Relaxed structures from a DFT study of a free-standing (0001) film of 6 cation layers cut from α (corundum, R-3c) Ga2O3; indexed on a 5.0 × 5.0 × 13.4 Å cell, bare

They can include metastable forms, forms that only their symmetry keeps from distorting, and reference structures, such as a clean host or a free molecule. Many lattices were held, and may come from another functional. Learned potentials proposed many of the starting structures, and made any amorphous part.

A film (12 Ga and 18 O atoms), relaxed in r2SCAN+rVV10:
30
Lattice="4.9907 0 0 2.4954 4.3221 0 0 0 25.4" pbc="T T F"
Ga 4.99 0.007 6.995
O 1.774 0.07 7.083
O 4.048 1.512 7.083
O 1.662 2.761 7.083
Ga 4.99 2.888 7.973
Ga 2.495 1.448 8.325
O 5.766 1.551 9.326
O 3.445 2.884 9.326
O 5.759 4.227 9.326
Ga 4.99 0.005 10.202
Ga 4.99 2.886 10.739
O 4.241 1.321 11.583
O 6.72 3.021 11.583
O 4.009 4.317 11.583
Ga 2.495 1.445 12.378
Ga 4.99 0.005 13.019
O 3.243 0.129 13.813
O 0.98 1.455 13.814
O 3.26 2.752 13.814
Ga 4.989 2.887 14.659
Ga 2.494 1.446 15.195
O 4.22 1.546 16.071
O 6.534 2.889 16.071
O 4.214 4.222 16.071
Ga 4.99 0.003 17.07
Ga 4.99 2.884 17.425
O 5.711 1.38 18.315
O 3.326 3.012 18.315
O 5.932 4.261 18.315
Ga 2.494 1.444 18.405
